Relaxed structures from a DFT study of an N vacancy near the interface of SiO2 on GaN(1-100)

They can include metastable forms and reference structures, such as a clean host or a free molecule. Learned potentials proposed many of the starting structures, and made any amorphous part.

A periodic cell (Ga80H4N79O70Si35, charge -4, net moment 1 μB), relaxed in r2SCAN:
268
Lattice="12.7344 0 0 0 10.3688 0 -0.7418 0.9081 25.2844" pbc="T T T"
N 10.87 4.71 0.359
Ga 10.921 2.738 0.605
N 1.37 4.679 0.628
N 4.56 4.897 0.633
N 10.713 9.886 0.63
Ga 1.407 2.688 0.669
N 7.697 4.661 0.666
Ga 10.947 7.945 0.662
Ga 7.716 8.06 0.658
N 4.76 10.07 0.661
Ga 4.602 2.931 0.803
Ga 4.5 8.137 0.762
Ga 1.402 8.861 0.821
N 7.718 10.028 0.829
Ga 7.751 2.747 0.928
Ga 12.468 0.098 1.502
Ga 2.997 0.235 1.524
Ga 9.336 5.391 1.538
Ga 12.479 5.437 1.467
N 12.513 2.121 1.553
N 3.013 2.235 1.634
Ga 2.892 5.561 1.557
N 9.298 7.33 1.579
N 12.495 7.342 1.593
N 6.13 7.418 1.637
N 2.858 7.516 1.61
Ga 9.314 0.244 1.73
N 9.406 2.19 1.726
Ga 6.151 5.479 1.658
Ga 6.174 0.305 1.783
N 6.136 2.247 1.804
N 12.487 4.758 3.338
Ga 12.503 2.797 3.395
N 2.948 4.83 3.389
N 9.32 4.79 3.399
Ga 9.318 7.981 3.431
Ga 12.493 8.002 3.405
Ga 9.358 2.842 3.525
Ga 2.958 2.861 3.457
N 6.138 4.825 3.474
Ga 6.133 8.028 3.488
Ga 2.928 8.066 3.465
N 9.312 9.941 3.515
N 2.991 10.017 3.476
N 12.465 9.968 3.46
Ga 6.143 2.876 3.592
N 6.138 9.978 3.554
Ga 1.354 0.246 4.334
N 1.359 2.207 4.348
Ga 1.334 5.435 4.316
Ga 10.928 5.421 4.325
Ga 7.739 0.242 4.447
Ga 10.92 0.232 4.399
Ga 4.528 0.27 4.431
N 4.532 2.227 4.428
N 7.757 2.202 4.441
N 10.94 2.188 4.401
Ga 7.746 5.443 4.386
Ga 4.517 5.461 4.375
N 1.342 7.386 4.371
N 4.529 7.403 4.388
N 7.731 7.386 4.395
N 10.901 7.364 4.36
Ga 1.35 2.841 6.188
Ga 10.911 2.841 6.224
N 1.344 4.796 6.171
N 4.539 4.805 6.213
N 7.729 4.795 6.222
N 10.897 4.79 6.182
Ga 1.348 8.024 6.204
Ga 4.534 8.027 6.237
Ga 7.72 8.018 6.246
Ga 10.893 8.015 6.189
N 1.356 9.981 6.19
N 10.892 9.969 6.229
Ga 7.736 2.843 6.269
Ga 4.534 2.853 6.253
N 4.543 9.979 6.252
N 7.722 9.971 6.266
N 2.935 2.197 7.122
N 12.498 2.2 7.119
Ga 2.932 5.443 7.12
Ga 9.323 5.429 7.149
Ga 12.489 5.434 7.114
N 2.941 7.391 7.138
N 9.32 7.38 7.149
N 12.476 7.381 7.093
Ga 2.937 10.607 7.141
Ga 12.5 10.614 7.106
N 6.135 2.201 7.164
N 9.325 2.201 7.178
Ga 6.132 5.437 7.156
N 6.126 7.386 7.163
Ga 6.121 10.61 7.175
Ga 9.319 10.612 7.162
Ga -0.254 2.847 8.945
Ga 2.946 2.842 8.947
N 2.939 4.79 8.948
Ga -0.254 8.028 8.926
N -0.247 9.982 8.927
Ga 6.128 2.838 9.001
Ga 9.302 2.84 9.019
N -0.261 4.79 8.958
N 6.138 4.788 8.994
N 9.31 4.789 8.995
Ga 2.942 8.005 9.009
Ga 6.102 8.005 9.034
Ga 9.317 8.019 8.989
N 2.942 9.966 8.967
N 6.118 9.962 8.997
N 9.308 9.976 8.99
N 1.34 2.202 9.819
N 1.291 7.385 9.804
N 4.532 2.164 9.871
N 10.905 2.207 9.915
Ga 4.521 5.446 9.902
Ga 10.902 5.423 9.924
Ga 1.344 5.464 9.87
N 7.733 7.359 9.893
N 10.92 7.373 9.896
Ga 1.343 10.607 9.865
Ga 4.517 10.56 9.94
Ga 7.701 10.618 9.896
Ga 10.924 10.615 9.87
N 7.706 2.21 9.966
Ga 7.724 5.406 9.953
N 4.53 7.379 9.966
Ga 1.358 2.877 11.606
Ga 4.516 2.835 11.669
Ga 10.914 2.864 11.744
N 1.37 4.835 11.693
N 4.535 4.774 11.697
Ga 1.601 8.014 11.706
Ga 7.745 8.014 11.699
Ga 11.009 8.002 11.717
N 1.324 9.999 11.66
N 7.709 9.971 11.698
N 10.938 9.955 11.676
Ga 7.668 2.843 11.829
N 7.745 4.782 11.822
N 10.887 4.809 11.788
N 4.508 9.942 11.77
Ga 4.189 7.984 11.963
N 2.904 2.191 12.516
N -0.206 2.152 12.588
N 9.316 2.153 12.623
N 9.387 7.436 12.64
Ga -0.211 10.533 12.633
Ga 9.328 10.585 12.553
Ga -0.195 5.389 12.701
Ga 6.085 5.43 12.699
Ga 6.102 10.492 12.697
Ga 2.89 10.565 12.689
N 6.057 2.118 12.751
Ga 2.98 5.46 12.759
Ga 9.32 5.46 12.791
N -0.183 7.332 12.807
N 6.313 7.337 12.755
H 9.366 2.418 13.608
N 3.617 7.034 13.589
Si -0.014 2.76 14.204
Si 2.811 2.806 14.15
O -0.247 4.342 14.225
O 2.708 4.377 14.182
O 5.902 4.399 14.217
Si 9.4 8.212 14.235
O -0.149 9.617 14.235
O 9.388 9.811 14.178
H 2.831 10.173 14.166
Si 5.681 2.825 14.328
O 6.231 9.568 14.274
Si 6.557 7.991 14.365
Si 12.307 8.049 14.407
O 9.338 4.994 14.589
O 1.424 2.224 14.78
O 4.199 2.326 14.828
O 10.775 7.721 14.92
O 8.059 7.698 14.962
O 11.586 1.957 15.052
Si 4.048 7.212 15.185
O 5.665 7.151 15.415
O 6.577 2.157 15.479
O 0.365 7.329 15.65
O 3.782 8.712 15.883
Si 9.257 4.718 16.159
O 3.358 6.136 16.193
Si 11.319 2.343 16.581
O 10.307 3.568 16.623
O 7.819 4.129 16.615
Si 7.19 2.68 16.856
O 8.208 1.473 17.146
O 9.523 5.906 17.232
O -0.03 2.796 17.279
Si 0.242 7.462 17.263
O 10.753 1.072 17.423
Si 3.978 9.077 17.429
O 0.522 9.034 17.554
Si 2.965 6.317 17.729
O 2.891 10.251 17.759
O 1.359 6.476 17.912
O 11.599 7.131 18.043
O 6.23 2.827 18.145
O 5.373 9.566 18.127
Si 9.339 1.151 18.205
O 3.654 7.698 18.254
Si 10.178 6.549 18.546
Si 1.474 9.936 18.47
O 3.534 5.065 18.573
Si 0.403 2.464 18.793
O 0.721 0.897 18.935
O 8.996 10.161 18.945
O 1.686 3.329 19.125
O 9.124 7.643 19.096
O 9.405 2.374 19.272
Si 5.757 2.454 19.633
O 4.159 2.662 19.603
Si 3.102 3.87 19.568
Si 5.695 9.743 19.721
O 11.971 2.923 19.799
O 1.815 9.061 19.773
O 10.426 5.624 19.884
Si 8.633 8.933 19.901
O 6.075 0.92 20.002
O 7.022 8.891 20.146
Si 10.557 2.468 20.411
O 4.377 9.351 20.611
O 6.455 3.366 20.783
Si 2.935 8.621 20.835
O 10.746 0.967 20.938
O 3.168 7.039 20.865
O 3.017 4.45 21.068
O 8.115 5.389 21.079
O 5.37 5.701 21.216
Si 9.722 5.151 21.281
O 9.481 9.086 21.295
O 10.053 3.57 21.464
Si 6.677 4.779 21.542
Si 3.784 5.758 21.603
O -0.61 9.166 21.749
Si 10.71 10.002 21.837
O 0.822 1.023 22.09
O 2.096 8.961 22.186
Si 0.732 9.778 22.411
O 10.312 5.845 22.643
O 6.742 4.715 23.151
O 3.409 5.806 23.17
O 10.715 10.553 23.34
O 2.915 1.07 23.48
Si 1.331 1.347 23.635
O 5.573 0.853 23.725
O 8.295 11.079 23.709
O 8.258 6.677 23.898
O 5.603 6.828 24.045
Si 9.866 6.506 24.088
O 0.735 10.125 24.065
Si 6.899 5.907 24.241
Si 9.784 1.076 24.312
O 0.783 2.65 24.334
O 10.131 2.638 24.349
O 10.479 7.96 24.317
Si 4.188 1.415 24.398
Si 4.025 6.664 24.393
H 6.976 8.776 24.427
Si 6.97 1.229 24.484
O 4.187 3.014 24.511
O 3.455 8.143 24.474
O 7.119 2.798 24.637
H 0.644 5.917 24.945

A periodic cell (Ga80H4N79O70Si35, charge -4, net moment 1 μB), relaxed in r2SCAN:
268
Lattice="12.7344 0 0 0 10.3688 0 -0.7418 0.9081 25.2844" pbc="T T T"
N 10.869 4.694 0.383
Ga 10.922 2.713 0.594
N 10.673 9.88 0.625
N 4.702 10.063 0.616
Ga 1.426 2.75 0.651
N 7.69 4.641 0.684
N 1.369 4.732 0.672
N 4.555 4.883 0.653
Ga 10.929 7.953 0.656
Ga 4.467 8.13 0.744
Ga 7.703 8.052 0.651
Ga 1.313 8.678 0.722
Ga 4.581 2.915 0.808
N 7.681 10.021 0.824
Ga 7.734 2.728 0.936
Ga 12.495 0.07 1.433
Ga 2.906 0.197 1.459
N 12.531 2.116 1.528
Ga 9.328 5.381 1.533
Ga 12.474 5.455 1.471
N 3 2.225 1.643
Ga 2.903 5.564 1.577
N 9.284 7.319 1.587
N 6.117 7.414 1.636
N 12.475 7.358 1.616
Ga 9.287 0.235 1.715
N 9.399 2.181 1.727
Ga 6.144 5.474 1.656
N 2.873 7.494 1.65
Ga 6.12 0.29 1.751
N 6.12 2.231 1.812
N 12.481 4.756 3.345
Ga 2.954 2.848 3.45
Ga 12.506 2.789 3.368
N 2.946 4.819 3.41
N 9.316 4.787 3.404
Ga 9.31 7.979 3.424
Ga 12.487 8.016 3.412
N 12.469 9.974 3.442
Ga 9.353 2.838 3.515
N 6.134 4.821 3.48
Ga 6.121 8.025 3.477
Ga 2.923 8.069 3.468
N 9.302 9.939 3.511
N 2.976 10.011 3.471
N 6.121 9.976 3.539
Ga 6.133 2.869 3.587
Ga 1.35 0.245 4.32
N 1.351 2.208 4.349
Ga 1.329 5.434 4.313
Ga 10.925 5.422 4.319
Ga 7.725 0.24 4.427
Ga 10.921 0.232 4.373
Ga 4.511 0.265 4.414
N 4.527 2.223 4.435
N 7.752 2.201 4.439
N 10.939 2.189 4.391
Ga 7.741 5.444 4.378
Ga 4.514 5.46 4.376
N 1.333 7.383 4.378
N 4.528 7.4 4.398
N 7.723 7.387 4.394
N 10.892 7.366 4.363
Ga 1.345 2.842 6.18
Ga 10.912 2.841 6.21
Ga 4.53 2.853 6.249
N 1.34 4.798 6.173
N 4.538 4.805 6.217
N 7.728 4.798 6.218
N 10.895 4.792 6.18
Ga 1.345 8.026 6.201
Ga 4.533 8.03 6.233
Ga 7.716 8.022 6.236
Ga 10.889 8.02 6.182
N 1.351 9.984 6.188
N 4.54 9.982 6.247
N 10.889 9.974 6.215
Ga 7.734 2.845 6.261
N 7.716 9.976 6.255
N 2.93 2.201 7.119
N 12.494 2.203 7.114
Ga 2.929 5.447 7.116
Ga 6.131 5.441 7.15
Ga 9.322 5.434 7.141
Ga 12.486 5.438 7.109
N 2.939 7.394 7.137
N 9.316 7.385 7.144
N 12.47 7.384 7.09
Ga 2.934 10.61 7.132
Ga 9.318 10.616 7.146
Ga 12.497 10.617 7.096
N 6.135 2.206 7.16
N 9.325 2.206 7.169
N 6.127 7.39 7.159
Ga 6.118 10.615 7.164
Ga 2.944 2.846 8.941
Ga -0.254 2.851 8.939
N 2.939 4.795 8.943
Ga -0.254 8.034 8.92
N -0.248 9.988 8.92
Ga 6.129 2.844 8.994
Ga 9.305 2.846 9.009
N -0.262 4.794 8.952
N 6.141 4.794 8.988
N 9.312 4.795 8.987
Ga 2.942 8.012 9.006
Ga 6.104 8.012 9.023
Ga 9.318 8.026 8.981
N 2.942 9.973 8.96
N 6.12 9.97 8.987
N 9.309 9.984 8.977
N 1.34 2.205 9.813
N 1.29 7.389 9.796
N 4.534 2.172 9.863
N 10.904 2.212 9.907
Ga 7.727 5.414 9.945
Ga 10.903 5.429 9.919
Ga 1.344 5.47 9.864
Ga 4.522 5.455 9.894
N 7.735 7.366 9.884
N 10.919 7.379 9.891
Ga 1.344 10.61 9.861
Ga 4.518 10.568 9.931
Ga 7.703 10.625 9.885
Ga 10.924 10.62 9.862
N 7.709 2.218 9.955
N 4.534 7.387 9.955
Ga 1.361 2.883 11.601
Ga 4.518 2.847 11.664
Ga 10.92 2.869 11.74
N 1.368 4.839 11.683
N 4.537 4.787 11.688
Ga 1.607 8.01 11.707
Ga 7.748 8.023 11.689
Ga 11.012 8.007 11.716
N 1.33 9.998 11.655
N 7.713 9.979 11.685
N 10.941 9.96 11.667
Ga 7.674 2.851 11.821
N 7.751 4.79 11.812
N 10.889 4.814 11.779
N 4.514 9.951 11.758
Ga 4.228 7.99 11.96
N 2.91 2.198 12.506
Ga 9.332 10.592 12.545
N -0.201 2.157 12.579
N 9.32 2.16 12.613
N 9.384 7.441 12.63
Ga -0.207 10.538 12.627
N 6.064 2.131 12.739
Ga -0.192 5.396 12.697
Ga 6.089 5.437 12.687
Ga 2.979 5.489 12.748
N 6.302 7.349 12.733
Ga 6.106 10.506 12.686
Ga 2.896 10.572 12.684
Ga 9.326 5.465 12.791
N -0.185 7.337 12.809
H 9.367 2.423 13.599
N 3.603 7.073 13.578
Si 2.822 2.821 14.14
Si -0.007 2.764 14.2
O -0.242 4.346 14.215
O 2.721 4.392 14.162
O 5.916 4.412 14.204
Si 9.396 8.216 14.226
O -0.155 9.626 14.225
O 9.38 9.816 14.166
H 2.842 10.183 14.161
Si 5.697 2.837 14.323
O 6.231 9.576 14.256
Si 6.55 7.999 14.352
Si 12.304 8.059 14.414
O 9.354 4.998 14.584
O 1.437 2.238 14.768
O 4.212 2.341 14.814
O 8.051 7.697 14.941
O 10.769 7.727 14.91
O 11.6 1.953 15.041
Si 4.037 7.248 15.181
O 5.656 7.155 15.393
O 6.6 2.174 15.467
O 0.356 7.359 15.666
O 3.8 8.743 15.888
Si 9.281 4.717 16.158
O 3.327 6.168 16.163
Si 11.325 2.322 16.576
O 10.322 3.556 16.606
O 7.837 4.142 16.609
Si 7.189 2.701 16.86
O 8.189 1.491 17.184
O 9.563 5.9 17.23
O -0.025 2.752 17.285
Si 0.245 7.494 17.286
O 10.736 1.05 17.391
Si 3.995 9.089 17.446
O 0.529 9.064 17.575
Si 2.97 6.336 17.713
O 2.904 10.255 17.781
O 1.368 6.5 17.914
O 6.194 2.877 18.116
O 11.601 7.158 18.061
O 5.398 9.575 18.128
Si 9.344 1.145 18.212
O 3.692 7.692 18.242
O 3.556 5.07 18.519
Si 1.497 9.933 18.517
Si 10.185 6.555 18.559
Si 0.427 2.464 18.805
O 9.015 10.146 18.932
O 0.767 0.906 18.998
O 1.703 3.358 19.087
O 9.101 7.628 19.085
O 9.45 2.357 19.283
Si 3.109 3.912 19.55
Si 5.76 2.49 19.618
O 4.162 2.7 19.635
Si 5.72 9.779 19.724
O 12.002 2.926 19.816
O 1.851 9.02 19.777
O 10.435 5.63 19.896
Si 8.657 8.931 19.909
O 6.115 0.961 19.96
O 7.044 8.925 20.166
Si 10.594 2.446 20.433
O 4.394 9.441 20.611
O 6.478 3.395 20.756
Si 2.945 8.737 20.918
O 10.802 0.954 20.964
O 2.999 4.557 21.016
O 3.216 7.157 20.989
O 8.133 5.397 21.107
O 5.385 5.726 21.212
Si 9.741 5.143 21.295
O 9.548 9.066 21.267
O 10.074 3.562 21.466
Si 6.683 4.795 21.54
Si 3.801 5.814 21.615
O -0.541 9.141 21.808
Si 10.794 9.963 21.846
O 2.158 9.206 22.225
O 10.326 5.824 22.667
O 0.502 0.873 22.756
Si 0.696 9.617 22.815
Si 1.531 2.09 23.082
O 6.717 4.697 23.15
O 3.443 5.756 23.188
O 2.884 1.185 23.394
O 10.656 10.486 23.355
O 5.546 0.853 23.712
O 8.257 11.079 23.697
O 8.254 6.628 23.911
Si 9.861 6.484 24.102
O 5.608 6.814 24.079
O 0.973 3.054 24.238
Si 9.755 1.051 24.294
O 10.116 2.615 24.342
Si 6.889 5.874 24.251
O 10.432 7.942 24.347
O 0.572 8.998 24.273
Si 4.146 1.427 24.352
Si 4.025 6.638 24.405
H 6.994 8.755 24.424
Si 6.939 1.228 24.474
O 4.219 3.023 24.524
O 3.465 8.116 24.474
O 7.11 2.793 24.645
H 0.653 5.977 24.991

A periodic cell (Ga80H4N79O70Si35, charge -3), relaxed in r2SCAN:
268
Lattice="12.7344 0 0 0 10.3688 0 -0.7418 0.9081 25.2844" pbc="T T T"
N 10.887 4.679 0.404
Ga 10.939 2.696 0.62
N 1.377 4.697 0.615
N 4.558 4.869 0.611
N 4.541 10.058 0.601
Ga 1.448 2.721 0.676
N 7.699 4.617 0.686
Ga 10.912 7.924 0.664
Ga 7.708 8.037 0.663
Ga 4.473 8.105 0.728
N 10.853 9.877 0.661
Ga 4.6 2.907 0.803
Ga 1.264 8.314 0.771
Ga 7.748 2.702 0.946
N 7.692 10.008 0.864
Ga 2.86 0.365 1.425
Ga 12.63 0.101 1.521
Ga 9.328 5.36 1.544
Ga 12.479 5.399 1.466
N 12.553 2.11 1.567
Ga 2.923 5.512 1.555
Ga 6.146 5.46 1.638
N 9.3 7.31 1.604
N 12.487 7.331 1.625
N 6.107 7.409 1.629
N 2.864 7.465 1.634
Ga 9.347 0.21 1.724
Ga 6.072 0.269 1.732
N 9.42 2.155 1.733
N 3.027 2.297 1.727
N 6.122 2.208 1.808
N 12.495 4.757 3.337
Ga 12.518 2.791 3.404
N 2.951 4.841 3.406
N 9.33 4.772 3.408
N 2.945 10.02 3.374
N 12.485 9.952 3.442
Ga 9.367 2.821 3.526
Ga 2.968 2.88 3.518
N 6.133 4.813 3.466
Ga 6.123 8.019 3.48
Ga 9.322 7.967 3.452
Ga 12.491 7.995 3.455
Ga 2.92 8.066 3.463
N 9.325 9.923 3.518
N 6.109 9.967 3.525
Ga 6.138 2.857 3.587
Ga 1.359 0.243 4.336
Ga 1.339 5.435 4.327
Ga 10.934 5.404 4.337
Ga 7.727 0.23 4.411
Ga 10.933 0.221 4.393
Ga 4.496 0.262 4.386
N 1.36 2.203 4.377
N 7.76 2.19 4.433
N 10.955 2.176 4.408
Ga 7.745 5.428 4.375
Ga 4.524 5.463 4.379
N 1.345 7.385 4.398
N 4.517 7.408 4.393
N 7.724 7.373 4.39
N 10.913 7.351 4.391
N 4.539 2.216 4.455
Ga 1.351 2.835 6.21
Ga 10.93 2.827 6.233
N 1.352 4.791 6.181
N 4.544 4.804 6.219
N 7.744 4.788 6.217
N 10.922 4.781 6.194
Ga 1.358 8.021 6.236
Ga 4.527 8.028 6.24
Ga 7.732 8.013 6.235
Ga 10.928 8.005 6.229
N 1.364 9.976 6.194
N 4.527 9.979 6.223
N 7.73 9.965 6.243
N 10.923 9.958 6.232
Ga 4.545 2.849 6.266
Ga 7.75 2.833 6.259
N 2.942 2.197 7.139
Ga 2.938 5.437 7.128
Ga 6.145 5.433 7.138
Ga 9.339 5.42 7.141
Ga 12.506 5.427 7.137
N 9.334 7.372 7.148
Ga 2.938 10.611 7.141
Ga 6.125 10.611 7.135
Ga 9.333 10.604 7.144
Ga 12.518 10.601 7.139
N 6.151 2.199 7.161
N 9.339 2.192 7.175
N 12.509 2.187 7.151
N 2.942 7.388 7.188
N 6.128 7.384 7.152
N 12.515 7.378 7.184
Ga -0.235 2.835 8.974
Ga 2.95 2.838 8.957
Ga 6.154 2.844 8.987
Ga 9.329 2.834 9.012
N -0.233 4.79 8.986
N 2.945 4.795 8.967
N 6.157 4.796 8.986
N 9.339 4.784 8.993
Ga -0.193 8.014 9.037
Ga 2.944 8.023 9.046
Ga 6.126 8.017 8.992
Ga 9.351 8.016 8.977
N -0.217 9.964 8.981
N 2.948 9.97 8.98
N 6.13 9.969 8.968
N 9.332 9.971 8.983
N 1.36 2.174 9.857
N 4.555 2.185 9.865
N 10.92 2.198 9.939
Ga 4.545 5.446 9.871
Ga 7.754 5.408 9.928
Ga 10.918 5.414 9.94
Ga 1.359 5.458 9.899
N 7.748 7.36 9.864
N 10.937 7.368 9.945
Ga 1.369 10.578 9.922
Ga 4.538 10.593 9.898
Ga 7.72 10.626 9.864
Ga 10.932 10.608 9.892
N 7.728 2.213 9.956
N 4.54 7.394 9.983
N 1.385 7.4 10.068
Ga 1.368 2.873 11.626
Ga 7.764 8.036 11.643
Ga 4.545 2.852 11.655
N 1.351 4.834 11.719
N 4.554 4.809 11.685
N 4.527 9.966 11.73
N 7.71 9.982 11.674
N 10.939 9.956 11.72
Ga 7.703 2.841 11.807
Ga 10.932 2.853 11.767
N 7.78 4.784 11.806
N 10.896 4.801 11.808
Ga 4.557 8.025 11.85
Ga 10.952 8.006 11.761
N 1.378 9.939 11.759
Ga 1.414 8.009 12
N 2.942 2.233 12.525
N -0.173 2.148 12.618
N 9.328 2.153 12.646
N 6.248 7.341 12.634
Ga 9.317 10.589 12.579
N 6.081 2.146 12.736
Ga -0.221 5.375 12.744
Ga 2.973 5.44 12.653
Ga 6.138 5.384 12.652
N 9.317 7.43 12.663
Ga -0.211 10.545 12.683
Ga 2.953 10.616 12.713
Ga 6.125 10.55 12.662
Ga 9.337 5.447 12.809
N -0.253 7.328 12.923
N 3.127 7.382 13.172
H 9.358 2.427 13.63
Si 0.029 2.768 14.237
Si 2.885 2.876 14.157
O 5.988 4.421 14.201
O 2.871 4.462 14.158
O 6.101 9.553 14.206
O 9.177 9.793 14.193
H 2.892 10.295 14.197
Si 5.747 2.848 14.327
O -0.203 4.349 14.264
Si 6.385 7.98 14.27
Si 9.227 8.196 14.259
O -0.235 9.63 14.282
Si 12.151 8.085 14.515
O 9.461 5.05 14.607
O 1.499 2.312 14.791
O 4.262 2.374 14.837
Si 3.663 7.49 14.918
O 7.844 7.626 14.916
O 5.247 7.102 15.013
O 10.607 7.769 14.969
O 11.643 1.939 15.066
O 6.667 2.164 15.441
O 3.705 8.925 15.738
O 0.178 7.408 15.772
O 2.885 6.453 15.887
Si 9.366 4.732 16.174
O 7.912 4.144 16.543
Si 11.376 2.317 16.605
O 10.396 3.57 16.632
Si 7.271 2.709 16.825
O 8.247 1.484 17.158
O 0.048 2.731 17.269
O 9.613 5.903 17.266
Si 3.934 9.165 17.335
O 10.783 1.059 17.429
Si 0.13 7.604 17.388
Si 2.812 6.421 17.51
O 0.46 9.173 17.612
O 2.853 10.315 17.722
O 1.264 6.59 17.957
O 3.644 7.717 18.02
O 5.338 9.605 18.049
O 6.289 2.953 18.069
Si 9.368 1.11 18.217
O 3.452 5.096 18.173
O 11.506 7.312 18.198
Si 1.481 10.01 18.532
Si 10.141 6.563 18.636
Si 0.441 2.527 18.822
O 9.054 10.064 18.853
O 0.828 0.991 19.078
O 1.65 3.498 19.111
O 8.98 7.55 19.167
O 9.411 2.285 19.331
Si 3.123 4.016 19.349
O 4.147 2.776 19.372
Si 5.737 2.557 19.524
Si 5.674 9.843 19.648
O 11.944 2.964 19.747
O 1.862 9.056 19.748
O 6.075 1.024 19.857
O 10.454 5.614 19.935
Si 8.616 8.931 19.902
O 6.999 9.004 20.115
Si 10.602 2.414 20.434
O 4.362 9.546 20.562
O 6.381 3.442 20.723
O 3.185 4.664 20.808
O 10.879 0.924 20.939
O 3.324 7.223 20.871
Si 2.951 8.778 20.893
O 8.177 5.335 21.141
O 5.505 5.858 21.196
Si 9.779 5.096 21.329
O 9.515 9.1 21.255
O 10.099 3.514 21.493
Si 6.697 4.806 21.533
Si 3.904 5.896 21.518
O -0.56 9.064 21.82
Si 10.81 9.939 21.827
O 2.139 9.09 22.228
O 10.364 5.782 22.7
Si 0.692 9.552 22.819
O 0.532 11.153 22.766
O 6.686 4.678 23.146
O 3.5 5.796 23.085
O 2.935 1.147 23.238
Si 1.48 2.098 23.177
O 10.672 10.472 23.337
O 8.306 11.043 23.806
O 5.554 11.168 23.794
O 8.272 6.582 23.913
Si 9.878 6.455 24.112
O 5.634 6.821 24.099
Si 6.895 5.847 24.248
Si 9.828 1.039 24.312
Si 4.098 1.399 24.283
O 0.555 8.892 24.277
O 10.169 2.605 24.363
Si 4.041 6.629 24.355
O 10.435 7.921 24.366
H 7.039 8.741 24.439
Si 6.954 1.209 24.515
O 4.195 2.985 24.53
O 3.466 8.101 24.462
O 7.122 2.778 24.648
O 1.177 2.18 24.898
H 0.652 5.957 24.939
